Relaxed surfaces of MgGeO3 (C2/c)

Miller indices refer to the conventional cell with roughly a = 9.6 Å, b = 8.9 Å, c = 5.2 Å, beta = 100.9°. A slab's termination, or an adsorbate's site, needn't be the most stable one. Unless it was free, the lattice is the bulk crystal's, which may come from another functional.

A (110) slab (8 Ge, 8 Mg and 24 O atoms), relaxed in r2SCAN:
40
Lattice="5.1626 0 0 0.903 6.4947 0 0 0 26.9587" pbc="T T F"
O 3.612 0.873 7.13
O 3.045 3.787 7.762
Mg 3.808 5.695 7.79
Ge 3.712 2.225 8.145
O 2.089 6.202 8.502
O 5.442 2.502 8.719
Mg 1.428 4.361 8.939
O 4.828 5.24 9.43
Ge 1.122 1.102 9.505
O 2.811 1.756 9.707
O 2.385 4.387 10.762
Ge 4.078 4.98 10.948
O 0.403 0.826 11.038
O 4.961 3.563 11.619
Mg 3.863 1.645 11.672
O 3.967 6.254 12.12
Ge 1.483 3.822 12.22
O 2.218 2.342 12.633
Mg 1.284 0.551 12.855
O 1.372 5.15 13.331
O 4.694 1.344 13.627
Mg 4.781 5.944 14.104
O 3.847 4.153 14.325
Ge 4.582 2.672 14.738
O 2.098 0.24 14.839
O 1.105 2.932 15.34
Mg 2.203 4.849 15.287
O 5.663 5.669 15.92
Ge 1.987 1.515 16.011
O 3.68 2.108 16.197
O 3.255 4.739 17.251
O 1.237 1.255 17.529
Ge 4.944 5.393 17.454
Mg 4.637 2.134 18.02
O 0.624 3.992 18.24
O 3.976 0.293 18.456
Ge 2.354 4.27 18.814
Mg 2.258 0.799 19.168
O 3.02 2.708 19.196
O 2.454 5.621 19.829

A (010) slab (12 Ge, 12 Mg and 36 O atoms), relaxed in r2SCAN:
60
Lattice="5.1626 0 0 1.806 9.4319 0 0 0 27.599" pbc="T T F"
O 4.955 1.225 7.174
O 4.595 8.207 7.174
Mg 1.291 0 7.524
Ge 4.062 1.935 8.428
Ge 5.488 7.497 8.428
O 3.826 3.645 8.566
O 5.724 5.787 8.566
O 2.343 1.336 8.682
O 2.044 8.096 8.682
Mg 2.194 4.716 8.752
O 4.907 1.317 9.947
O 4.642 8.114 9.947
Mg 4.775 4.716 10.124
Ge 1.446 1.859 10.173
O 1.342 3.6 10.164
O 3.046 5.832 10.164
Ge 2.942 7.573 10.173
Mg 3.872 0 11.368
O 2.189 1.096 11.502
O 2.198 8.335 11.502
O 3.877 3.622 11.628
O 5.673 5.81 11.628
Mg 2.194 4.716 11.794
Ge 4.619 2.83 12.944
Ge 4.931 6.602 12.944
Mg 1.291 0 12.976
O 4.696 1.093 12.988
O 4.854 8.339 12.988
O 1.158 3.401 13.18
O 3.229 6.031 13.18
O 3.739 3.401 14.419
O 5.811 6.031 14.419
Mg 3.872 0 14.623
O 2.115 1.093 14.611
O 2.272 8.339 14.611
Ge 2.038 2.83 14.655
Ge 2.35 6.602 14.655
Mg 4.775 4.716 15.805
O 1.295 3.622 15.971
O 3.092 5.81 15.971
O 4.77 1.096 16.097
O 4.78 8.335 16.097
Mg 1.291 0 16.231
Ge 4.027 1.859 17.426
O 3.923 3.6 17.435
O 5.627 5.832 17.435
Ge 5.523 7.573 17.426
Mg 2.194 4.716 17.475
O 2.326 1.317 17.652
O 2.061 8.114 17.652
Mg 4.775 4.716 18.847
O 4.924 1.336 18.917
O 4.625 8.096 18.917
O 1.245 3.645 19.033
O 3.142 5.787 19.033
Ge 1.48 1.935 19.171
Ge 2.907 7.497 19.171
Mg 3.872 0 20.075
O 2.374 1.225 20.425
O 2.013 8.207 20.425

A (130) slab (16 Ge, 16 Mg and 48 O atoms), relaxed in r2SCAN:
80
Lattice="5.1626 0 0 -2.4535 14.8359 0 0 0 27.6485" pbc="T T F"
O 2.757 0.892 7.155
O 1.126 12.869 7.737
Mg 1.199 1.817 7.837
O -0.222 3.172 7.884
Ge 1.088 14.534 8.071
O 0.11 0.193 8.538
Mg 0.415 11.689 9.039
Ge 4.023 3.444 9.274
O 2.3 2.823 9.351
O -1.331 12.398 9.442
O -0.305 9.902 9.849
Ge -1.443 14.086 9.786
O 0.254 14.709 9.754
O 3.82 5.047 9.928
Mg 2.191 5.975 10.427
O 0.584 7.101 10.546
O -0.293 2.417 10.56
Mg 3.221 11.004 10.662
O 1.429 11.926 10.728
Ge 1.412 2.853 10.921
Ge 0.463 8.78 10.907
O 2.188 9.258 11.289
O -2.135 14.46 11.314
Mg 3.813 0.706 11.453
O 1.314 4.526 11.455
Mg -0.406 5.588 11.722
O 2.161 1.744 11.98
O 3.049 6.661 12.118
Ge 0.714 12.397 12.209
O -0.972 11.752 12.293
O -0.438 8.934 12.496
Ge 3.023 8.332 12.613
O 0.591 14.035 12.74
O 3.833 4.131 12.818
Mg 1.264 0.228 13.009
Mg 2.153 5.1 13.34
O 4.674 1.279 13.356
O 1.609 11.392 13.415
O 0.454 6.173 13.552
Ge 4.579 2.948 13.789
Ge -1.87 11.888 13.859
O 2.255 8.663 14.096
O 1.1 3.444 14.234
Mg 0.556 9.736 14.309
O -1.965 13.557 14.292
Mg 1.445 14.607 14.639
O -1.124 10.705 14.831
O 2.118 0.8 14.908
Ge -0.314 6.504 15.035
O 3.147 5.902 15.152
Ge 1.995 2.438 15.439
O 3.681 3.084 15.355
O -0.34 8.174 15.531
O 0.548 13.091 15.669
Mg 3.115 9.248 15.927
O 1.395 10.31 16.194
Mg -1.104 14.129 16.196
O 4.844 0.376 16.334
O 0.521 5.578 16.36
Ge 2.246 6.055 16.741
Ge 1.297 11.983 16.727
O 1.28 2.91 16.921
Mg -0.512 3.832 16.987
O 2.125 7.735 17.103
O 3.002 12.419 17.089
Mg 0.518 8.861 17.221
O -1.111 9.789 17.72
O 3.014 4.934 17.8
O 2.455 0.127 17.894
Ge 4.152 0.75 17.863
O 4.04 2.438 18.207
O 0.409 12.013 18.297
Ge -1.314 11.391 18.374
Mg 2.294 3.147 18.609
O 2.599 14.642 19.111
Ge 1.621 0.302 19.577
O 2.931 11.663 19.764
Mg 1.51 13.019 19.812
O 1.583 1.967 19.912
O -0.048 13.943 20.494

A (22-1) slab (16 Ge, 16 Mg and 48 O atoms), relaxed in r2SCAN with the first 34 atoms held:
80
Lattice="6.5572 0 0 -0.947 11.4044 0 0 0 25.7177" pbc="T T F"
Mg 1.937 3.237 10.792
O -0.053 3.927 10.771
Ge 2.303 8.696 10.82
O 2.42 5.175 11.106
Mg 0.505 5.87 11.216
O 5.049 6.571 11.173
Ge 0.795 11.367 11.172
Ge 5.29 3.03 11.638
O 1.036 7.825 11.637
Mg 5.58 8.527 11.594
O 3.665 9.221 11.704
Ge 3.782 5.7 11.99
O -0.419 10.47 12.039
Mg 4.149 11.159 12.018
O 3.034 0.459 12.333
O 5.736 1.615 12.483
O 4.492 4.219 12.742
O 1.829 2.98 12.975
O 0.585 5.583 13.235
O 3.288 6.739 13.385
Ge 2.539 1.498 13.728
Mg 1.226 7.443 13.699
O 5.793 8.133 13.678
O 1.709 9.381 14.013
Ge 1.031 4.168 14.079
Mg -0.206 10.076 14.124
O 4.338 10.777 14.081
O 1.272 0.627 14.545
Mg 5.816 1.329 14.501
Ge 4.579 7.236 14.546
O 3.901 2.023 14.612
O -0.183 3.271 14.947
Mg 4.385 3.961 14.926
Ge 3.071 9.906 14.898
O 2.204 6.047 7.195
O 0.916 8.659 7.362
O 3.606 9.937 7.668
Mg 1.717 10.41 7.92
O -0.207 11.106 8.002
O 3.112 1.111 8.123
Ge 2.826 4.834 8.23
Ge 1.374 7.309 8.209
O 5.833 2.392 8.28
Mg 1.146 1.534 8.42
O 4.448 5.132 8.552
Ge 4.972 10.24 8.629
O 1.718 3.628 8.674
Mg -0.328 4.247 8.794
Ge 4.519 1.505 9.03
O 0.234 6.24 9.067
Mg 4.839 7.067 9.199
O 2.727 7.6 9.434
O 5.463 8.848 9.579
O 5.23 0.114 9.887
O 1.609 10.189 10.1
O 1.334 1.421 10.389
O 4.015 2.653 10.418
O 2.306 4.545 15.3
O 4.987 5.777 15.329
O 3.765 8.414 15.617
O 1.091 7.084 15.831
O -0.089 9.755 16.139
O 2.647 11.003 16.284
Mg 1.482 0.131 16.518
O 6.087 0.958 16.65
Ge 1.802 5.693 16.688
Mg 0.092 2.952 16.924
O 4.603 3.57 17.044
Ge 0.402 8.363 17.089
O 1.873 2.066 17.165
Mg 5.175 5.665 17.298
O 0.488 4.806 17.438
Ge 3.495 2.364 17.488
Ge 4 11.294 17.508
O 3.21 6.087 17.594
O 5.581 7.497 17.715
Mg 3.657 8.193 17.797
O 1.769 8.665 18.05
O 4.458 9.944 18.356
O 4.117 1.151 18.523
